Relaxed structures from a DFT study of C on Si's site next to interstitial Co in Si (Fd-3m)

They can include metastable forms, forms that only their symmetry keeps from distorting, and reference structures, such as a clean host or a free molecule. Many lattices were held, and may come from another functional. Learned potentials proposed many of the starting structures, and made any amorphous part.

A supercell with the defect (1 C, 1 Co and 215 Si atoms, net moment 1 μB), relaxed in r2SCAN:
217
Lattice="16.3327 0 0 0 0 16.3327 0 -16.3327 0" pbc="T T T"
Si 0.685 -15.655 0.683
Si 6.127 -15.657 0.69
Si 11.563 -15.638 0.665
Si 3.404 -12.933 0.683
Si 8.849 -12.944 0.702
Si 14.289 -12.925 0.683
Si 0.678 -10.206 0.683
Si 6.126 -10.214 0.683
Si 11.563 -10.198 0.703
Si 3.396 -7.485 0.682
Si 8.853 -7.503 0.664
Si 14.286 -7.483 0.69
Si 0.667 -4.761 0.702
Si 6.108 -4.758 0.664
Si 11.57 -4.766 0.685
Si 3.413 -2.048 0.703
Si 8.845 -2.041 0.685
Si 14.306 -2.047 0.665
Si 4.765 -14.294 2.047
Si 15.658 -14.286 2.04
Si 2.041 -11.569 2.041
Si 4.758 -8.853 2.04
Si 15.649 -8.846 2.047
Si 7.449 -6.161 1.987
Si 10.209 -3.401 2.03
Si 12.966 -0.645 1.99
Si 10.208 -14.321 2.073
Si 7.488 -11.571 2.052
Si 12.925 -11.57 2.052
Si 10.207 -8.819 2.074
Si 2.04 -6.122 2.052
Si 12.923 -6.119 2.052
Si 4.792 -3.404 2.074
Si 15.622 -3.403 2.073
Si 2.04 -0.686 2.052
Si 7.491 -0.687 2.052
Si 8.792 -4.819 3.335
Si 11.623 -1.988 3.338
Si 3.412 -15.664 3.412
Si 14.299 -15.645 3.404
Si 0.683 -12.928 3.407
Si 6.133 -12.944 3.413
Si 11.567 -12.94 3.415
Si 3.399 -10.212 3.407
Si 8.847 -10.202 3.414
Si 14.28 -10.199 3.413
Si 0.667 -7.478 3.413
Si 6.117 -7.494 3.401
Si 11.552 -7.423 3.449
Si 3.408 -4.764 3.414
Si 6.188 -2.059 3.449
Si 0.671 -2.044 3.415
Si 8.862 -15.717 3.45
Si 14.226 -4.749 3.45
Co 10.209 -3.402 4.55
Si 2.044 -14.297 4.768
Si 7.502 -14.314 4.769
Si 12.925 -14.306 4.774
Si 4.768 -11.572 4.768
Si 10.207 -11.57 4.771
Si 15.646 -11.567 4.768
Si 2.038 -8.842 4.768
Si 7.49 -8.833 4.77
Si 12.914 -8.824 4.768
Si 4.778 -6.121 4.77
Si 15.629 -6.109 4.769
Si 10.178 -6.026 4.814
Si 2.04 -3.403 4.771
Si 7.585 -3.432 4.814
Si 12.833 -3.374 4.817
Si 10.237 -0.777 4.817
Si 4.786 -0.698 4.768
Si 15.637 -0.685 4.774
Si 0.674 -15.658 6.129
Si 6.19 -15.719 6.129
Si 11.577 -15.691 6.135
Si 3.418 -12.948 6.13
Si 8.852 -12.942 6.129
Si 14.285 -12.937 6.129
Si 0.663 -10.193 6.13
Si 6.13 -10.203 6.126
Si 11.563 -10.199 6.128
Si 3.407 -7.481 6.126
Si 8.84 -7.449 6.13
Si 14.225 -7.421 6.129
Si 0.669 -4.759 6.129
Si 6.162 -4.77 6.13
Si 3.411 -2.048 6.128
Si 14.252 -2.034 6.135
Si 11.272 -4.467 6.369
Si 9.144 -2.338 6.369
Si 4.802 -14.329 7.48
Si 10.213 -14.313 7.482
Si 15.624 -14.319 7.493
Si 2.042 -11.569 7.485
Si 7.49 -11.571 7.483
Si 12.926 -11.566 7.484
Si 4.793 -8.818 7.487
Si 10.204 -8.825 7.48
Si 15.615 -8.809 7.481
Si 2.04 -6.12 7.483
Si 7.572 -6.039 7.514
Si 12.816 -6.011 7.455
Si 4.786 -3.406 7.48
Si 15.631 -3.398 7.482
Si 7.599 -0.795 7.455
Si 12.847 -0.764 7.52
Si 2.044 -0.684 7.484
C 10.211 -3.4 7.678
Si 3.41 -15.657 8.843
Si 8.851 -15.681 8.84
Si 0.669 -12.942 8.846
Si 6.13 -12.937 8.843
Si 11.568 -12.937 8.84
Si 3.415 -10.196 8.842
Si 8.849 -10.2 8.838
Si 14.286 -10.201 8.843
Si 0.674 -7.481 8.843
Si 11.565 -7.459 8.838
Si 6.172 -7.438 8.847
Si 3.41 -4.762 8.838
Si 14.263 -4.759 8.84
Si 9.035 -4.576 8.752
Si 11.383 -2.228 8.756
Si 0.673 -2.043 8.84
Si 6.152 -2.046 8.838
Si 14.244 -15.699 8.855
Si 2.045 -14.293 10.203
Si 7.491 -14.305 10.195
Si 12.925 -14.297 10.208
Si 4.767 -11.57 10.202
Si 10.209 -11.568 10.197
Si 15.65 -11.566 10.203
Si 2.041 -8.844 10.202
Si 7.492 -8.838 10.204
Si 12.927 -8.832 10.195
Si 4.772 -6.118 10.204
Si 10.219 -6.072 10.177
Si 15.639 -6.12 10.195
Si 2.043 -3.402 10.197
Si 7.539 -3.393 10.177
Si 12.88 -3.411 10.181
Si 4.779 -0.683 10.195
Si 10.2 -0.731 10.181
Si 15.646 -0.686 10.208
Si 11.567 -15.683 11.545
Si 8.85 -7.454 11.542
Si 6.156 -4.761 11.542
Si 14.261 -2.043 11.545
Si 0.681 -15.655 11.565
Si 6.126 -15.652 11.566
Si 3.403 -12.929 11.567
Si 8.85 -12.938 11.555
Si 14.288 -12.93 11.565
Si 0.681 -10.208 11.567
Si 6.128 -10.206 11.563
Si 11.568 -10.199 11.555
Si 3.404 -7.482 11.563
Si 14.292 -7.485 11.565
Si 0.672 -4.76 11.555
Si 11.577 -4.773 11.587
Si 3.411 -2.043 11.555
Si 8.838 -2.034 11.587
Si 4.766 -14.292 12.928
Si 10.209 -14.305 12.913
Si 15.654 -14.289 12.926
Si 2.042 -11.569 12.929
Si 7.49 -11.576 12.92
Si 12.927 -11.56 12.922
Si 4.763 -8.847 12.926
Si 10.209 -8.831 12.911
Si 15.652 -8.845 12.928
Si 2.034 -6.12 12.92
Si 7.489 -6.122 12.926
Si 12.938 -6.133 12.939
Si 4.78 -3.402 12.911
Si 10.208 -3.403 12.933
Si 15.638 -3.402 12.913
Si 2.05 -0.683 12.922
Si 7.478 -0.673 12.939
Si 12.928 -0.682 12.929
Si 3.405 -15.656 14.292
Si 14.292 -15.652 14.287
Si 8.846 -15.649 14.293
Si 0.68 -12.93 14.292
Si 6.128 -12.932 14.291
Si 11.566 -12.927 14.279
Si 3.403 -10.208 14.292
Si 8.85 -10.211 14.277
Si 14.288 -10.205 14.292
Si 0.679 -7.483 14.291
Si 6.124 -7.486 14.287
Si 11.57 -7.491 14.293
Si 3.4 -4.76 14.277
Si 8.847 -4.764 14.294
Si 14.295 -4.765 14.293
Si 0.684 -2.045 14.279
Si 6.12 -2.041 14.293
Si 11.568 -2.043 14.294
Si 12.931 -14.279 15.642
Si 7.486 -8.859 15.641
Si 4.752 -6.125 15.641
Si 15.664 -0.68 15.642
Si 2.044 -14.292 15.652
Si 7.488 -14.291 15.66
Si 4.765 -11.571 15.652
Si 10.207 -11.57 15.661
Si 15.651 -11.566 15.652
Si 2.039 -8.846 15.652
Si 12.926 -8.849 15.661
Si 10.212 -6.125 15.651
Si 15.652 -6.123 15.66
Si 2.041 -3.404 15.661
Si 7.486 -3.399 15.651
Si 12.93 -3.406 15.651
Si 4.762 -0.684 15.661
Si 10.205 -0.681 15.651

A supercell with the defect (1 C, 1 Co and 63 Si atoms, net moment 1 μB), relaxed in r2SCAN:
65
Lattice="10.8884 0 0 0 0 10.8885 0 -10.8885 0" pbc="T T T"
Si 8.854 -7.496 0.647
Si 6.114 -4.757 0.647
Si 0.671 -10.203 0.652
Si 6.129 -10.212 0.687
Si 3.399 -7.482 0.686
Si 0.692 -4.78 0.705
Si 3.408 -2.051 0.652
Si 8.831 -2.03 0.706
Si 4.765 -8.846 2.037
Si 7.444 -6.166 1.98
Si 10.212 -3.399 2.032
Si 2.08 -0.642 1.988
Si 10.206 -8.848 2.068
Si 2.044 -6.132 2.069
Si 4.762 -3.405 2.068
Si 7.479 -0.678 2.069
Si 8.785 -4.825 3.337
Si 0.735 -1.987 3.341
Si 3.41 -10.2 3.407
Si 6.116 -7.495 3.409
Si 8.854 -10.251 3.455
Si 0.666 -7.448 3.452
Si 3.359 -4.757 3.455
Si 6.162 -2.056 3.452
Co 10.212 -3.398 4.539
Si 2.033 -8.849 4.775
Si 7.492 -8.847 4.777
Si 4.764 -6.119 4.777
Si 10.174 -6.037 4.809
Si 1.958 -3.376 4.815
Si 7.573 -3.436 4.808
Si 10.235 -0.764 4.816
Si 4.762 -0.689 4.775
Si 0.69 -10.239 6.141
Si 6.16 -10.249 6.131
Si 3.361 -7.451 6.131
Si 8.841 -7.463 6.136
Si 6.148 -4.769 6.136
Si 3.371 -2.033 6.141
Si 0.387 -4.474 6.366
Si 9.137 -2.335 6.366
Si 1.937 -6.028 7.448
Si 7.583 -0.785 7.448
Si 4.763 -8.848 7.489
Si 10.21 -8.848 7.476
Si 7.562 -6.049 7.511
Si 4.763 -3.401 7.476
Si 1.972 -0.75 7.531
C 10.218 -3.393 7.678
Si 8.848 -10.234 8.827
Si 0.677 -7.469 8.831
Si 6.15 -7.46 8.848
Si 3.377 -4.763 8.827
Si 9.029 -4.582 8.756
Si 0.5 -2.222 8.772
Si 6.142 -2.045 8.831
Si 3.376 -10.235 8.861
Si 7.49 -8.866 10.188
Si 2.039 -8.83 10.198
Si 4.745 -6.121 10.188
Si 10.224 -6.083 10.18
Si 2.003 -3.417 10.186
Si 7.528 -3.387 10.18
Si 4.782 -0.683 10.198
Si 10.193 -0.719 10.187

A supercell with the defect (1 C, 1 Co and 63 Si atoms, net moment 1 μB), relaxed in HSE06:
65
Lattice="10.8884 0 0 0 0 10.8885 0 -10.8885 0" pbc="T T T"
Si 0.671 -10.205 0.649
Si 8.855 -7.494 0.644
Si 6.116 -4.756 0.644
Si 3.406 -2.052 0.649
Si 6.129 -10.212 0.69
Si 3.399 -7.482 0.689
Si 0.69 -4.778 0.708
Si 8.833 -2.032 0.708
Si 4.765 -8.846 2.039
Si 7.442 -6.168 1.976
Si 10.211 -3.399 2.038
Si 2.084 -0.638 1.983
Si 10.207 -8.848 2.066
Si 2.043 -6.13 2.07
Si 4.763 -3.404 2.066
Si 7.481 -0.679 2.071
Si 8.777 -4.833 3.341
Si 0.743 -1.979 3.343
Si 3.41 -10.2 3.408
Si 6.116 -7.494 3.41
Si 8.854 -10.249 3.455
Si 0.665 -7.45 3.453
Si 3.361 -4.757 3.455
Si 6.16 -2.056 3.453
Co 10.212 -3.398 4.536
Si 2.033 -8.848 4.775
Si 7.492 -8.847 4.776
Si 4.764 -6.119 4.776
Si 10.169 -6.048 4.812
Si 1.968 -3.371 4.816
Si 7.562 -3.441 4.812
Si 10.24 -0.753 4.816
Si 4.762 -0.689 4.775
Si 0.69 -10.234 6.144
Si 6.16 -10.249 6.13
Si 3.362 -7.451 6.13
Si 8.838 -7.469 6.141
Si 6.142 -4.772 6.141
Si 3.376 -2.032 6.144
Si 0.39 -4.479 6.364
Si 9.132 -2.331 6.364
Si 1.939 -6.028 7.448
Si 7.583 -0.784 7.448
Si 4.763 -8.848 7.488
Si 10.209 -8.848 7.482
Si 7.562 -6.049 7.512
Si 4.762 -3.401 7.482
Si 1.972 -0.75 7.529
C 10.217 -3.394 7.664
Si 9.032 -4.578 8.747
Si 8.847 -10.236 8.829
Si 0.677 -7.468 8.833
Si 6.15 -7.461 8.849
Si 3.375 -4.764 8.83
Si 0.496 -2.226 8.763
Si 6.143 -2.044 8.833
Si 3.375 -10.235 8.861
Si 7.49 -8.866 10.189
Si 2.039 -8.828 10.198
Si 4.745 -6.121 10.189
Si 10.225 -6.078 10.177
Si 1.999 -3.418 10.184
Si 7.532 -3.386 10.177
Si 4.783 -0.682 10.198
Si 10.192 -0.724 10.184

A supercell with the defect (1 C, 1 Co and 63 Si atoms, net moment 1 μB), relaxed in PBEsol:
65
Lattice="10.8884 0 0 0 0 10.8885 0 -10.8885 0" pbc="T T T"
Si 8.857 -7.504 0.645
Si 6.106 -4.754 0.645
Si 0.668 -10.196 0.654
Si 6.131 -10.211 0.684
Si 3.4 -7.48 0.684
Si 0.694 -4.783 0.707
Si 3.415 -2.055 0.654
Si 8.828 -2.028 0.707
Si 4.765 -8.846 2.032
Si 7.439 -6.171 1.971
Si 10.214 -3.398 2.03
Si 2.082 -0.64 1.986
Si 10.205 -8.846 2.082
Si 2.047 -6.135 2.07
Si 4.764 -3.406 2.083
Si 7.477 -0.675 2.07
Si 8.784 -4.825 3.32
Si 0.733 -1.99 3.33
Si 3.412 -10.198 3.406
Si 6.115 -7.496 3.408
Si 8.856 -10.26 3.463
Si 0.665 -7.438 3.46
Si 3.35 -4.756 3.463
Si 6.172 -2.057 3.461
Co 10.21 -3.399 4.548
Si 2.03 -8.851 4.778
Si 7.494 -8.845 4.778
Si 4.766 -6.118 4.778
Si 10.177 -6.007 4.807
Si 1.93 -3.385 4.822
Si 7.603 -3.433 4.807
Si 10.226 -0.793 4.822
Si 4.76 -0.69 4.778
Si 0.689 -10.253 6.136
Si 6.161 -10.25 6.132
Si 8.849 -7.451 6.127
Si 3.36 -7.45 6.132
Si 6.159 -4.763 6.127
Si 3.358 -2.033 6.136
Si 0.371 -4.461 6.383
Si 9.149 -2.35 6.383
Si 1.926 -6.02 7.436
Si 7.591 -0.795 7.435
Si 4.763 -8.848 7.491
Si 10.212 -8.85 7.464
Si 7.569 -6.042 7.513
Si 4.762 -3.399 7.465
Si 1.968 -0.754 7.541
C 10.22 -3.39 7.697
Si 8.849 -10.236 8.816
Si 0.678 -7.47 8.823
Si 6.153 -7.457 8.845
Si 3.374 -4.761 8.815
Si 9.032 -4.579 8.761
Si 0.498 -2.224 8.782
Si 6.142 -2.045 8.823
Si 3.375 -10.236 8.864
Si 7.492 -8.87 10.181
Si 2.038 -8.827 10.197
Si 4.741 -6.118 10.18
Si 10.226 -6.087 10.179
Si 2.008 -3.419 10.189
Si 7.524 -3.386 10.18
Si 4.784 -0.684 10.198
Si 10.192 -0.714 10.189

A supercell with the defect (1 C, 1 Co and 63 Si atoms, net moment 1 μB), relaxed in RPBE:
65
Lattice="10.8884 0 0 0 0 10.8885 0 -10.8885 0" pbc="T T T"
Si 8.856 -7.502 0.646
Si 6.109 -4.754 0.646
Si 0.668 -10.197 0.653
Si 6.13 -10.211 0.685
Si 3.399 -7.481 0.685
Si 0.694 -4.782 0.704
Si 3.414 -2.054 0.652
Si 8.829 -2.029 0.704
Si 4.765 -8.846 2.034
Si 7.439 -6.172 1.973
Si 10.214 -3.397 2.026
Si 2.087 -0.636 1.981
Si 10.205 -8.847 2.077
Si 2.045 -6.133 2.069
Si 4.763 -3.406 2.077
Si 7.477 -0.678 2.07
Si 8.781 -4.829 3.323
Si 0.74 -1.982 3.328
Si 3.412 -10.198 3.407
Si 6.115 -7.496 3.409
Si 8.855 -10.256 3.459
Si 0.664 -7.442 3.457
Si 3.355 -4.756 3.459
Si 6.167 -2.057 3.457
Co 10.212 -3.398 4.542
Si 2.031 -8.85 4.777
Si 7.493 -8.846 4.777
Si 4.765 -6.118 4.778
Si 10.176 -6.023 4.809
Si 1.945 -3.381 4.819
Si 7.586 -3.434 4.809
Si 10.23 -0.777 4.819
Si 4.76 -0.691 4.777
Si 0.689 -10.246 6.139
Si 6.159 -10.249 6.132
Si 3.362 -7.452 6.132
Si 8.844 -7.457 6.132
Si 6.153 -4.767 6.132
Si 3.365 -2.033 6.139
Si 0.387 -4.476 6.38
Si 9.135 -2.335 6.38
Si 1.936 -6.027 7.443
Si 7.584 -0.786 7.443
Si 4.763 -8.848 7.489
Si 10.21 -8.849 7.47
Si 7.565 -6.046 7.514
Si 4.762 -3.401 7.47
Si 1.971 -0.752 7.537
C 10.218 -3.392 7.69
Si 8.849 -10.234 8.821
Si 0.677 -7.471 8.827
Si 6.152 -7.459 8.845
Si 3.376 -4.762 8.821
Si 9.027 -4.584 8.762
Si 0.502 -2.22 8.781
Si 6.141 -2.046 8.827
Si 3.376 -10.236 8.861
Si 7.491 -8.868 10.183
Si 2.039 -8.828 10.197
Si 4.743 -6.12 10.183
Si 10.224 -6.087 10.18
Si 2.007 -3.418 10.188
Si 7.524 -3.387 10.18
Si 4.784 -0.684 10.197
Si 10.193 -0.715 10.189
